Relaxed surfaces of W2N (P63/mmc)

Miller indices refer to the conventional cell with roughly a = 2.9 Å, c = 10.3 Å. A slab's termination, or an adsorbate's site, needn't be the most stable one. Unless it was free, the lattice is the bulk crystal's, which may come from another functional.

A (0001) slab with C added as an adsorbate (1 C, 8 N and 16 W atoms), relaxed in RPBE with the first 18 atoms held:
25
Lattice="2.8786 4.9859 0 -2.8786 4.9859 0 0 0 25.1436" pbc="T T F"
N -1.439 4.397 6.444
N 1.439 4.397 6.444
W 0 3.382 7.436
W 0 8.368 7.436
W -1.439 5.931 7.621
W 1.439 5.931 7.621
W 0 1.514 9.909
W -1.439 4.022 9.854
W 1.439 4.022 9.854
W 0 6.5 9.909
N 0 3.191 11.327
N -1.439 5.684 11.316
N 1.439 5.684 11.316
N 0 8.177 11.327
W -1.439 4.007 12.734
W 1.439 4.007 12.734
W 0 1.529 12.789
W 0 6.515 12.789
W 0 3.145 14.947
W -1.348 5.697 15.068
W 1.348 5.697 15.068
W 0 8.315 15.373
N 0 6.621 16.263
C 0 0.134 16.426
N 0 1.502 16.392

A (0001) slab with C added as an adsorbate (1 C, 8 N and 16 W atoms), relaxed in RPBE with the first 18 atoms held:
25
Lattice="2.8786 4.9859 0 -2.8786 4.9859 0 0 0 25.1436" pbc="T T F"
N -1.439 4.397 6.444
N 1.439 4.397 6.444
W 0 3.382 7.436
W 0 8.368 7.436
W -1.439 5.931 7.621
W 1.439 5.931 7.621
W 0 1.514 9.909
W -1.439 4.022 9.854
W 1.439 4.022 9.854
W 0 6.5 9.909
N 0 3.191 11.327
N -1.439 5.684 11.316
N 1.439 5.684 11.316
N 0 8.177 11.327
W -1.439 4.007 12.734
W 1.439 4.007 12.734
W 0 1.529 12.789
W 0 6.515 12.789
W -0.002 3.27 15.076
W 1.439 5.778 15.109
W 0.002 8.256 15.076
W -1.439 5.769 15.375
N -0.056 1.664 16.238
C -1.439 4.02 16.249
N 0.056 6.65 16.238

A (0001) slab (8 N and 16 W atoms), relaxed in RPBE with the first 18 atoms held:
24
Lattice="2.8786 4.9859 0 -2.8786 4.9859 0 0 0 25.1436" pbc="T T F"
N -1.439 4.397 6.444
N 1.439 4.397 6.444
W 0 3.382 7.436
W 0 8.368 7.436
W -1.439 5.931 7.621
W 1.439 5.931 7.621
W 0 1.514 9.909
W -1.439 4.022 9.854
W 1.439 4.022 9.854
W 0 6.5 9.909
N 0 3.191 11.327
N -1.439 5.684 11.316
N 1.439 5.684 11.316
N 0 8.177 11.327
W -1.439 4.007 12.734
W 1.439 4.007 12.734
W 0 1.529 12.789
W 0 6.515 12.789
W 0 3.439 15.02
W 0 8.423 15.023
W -1.44 5.876 15.208
W 1.44 5.876 15.208
N 0 1.904 16.199
N 0 6.892 16.202
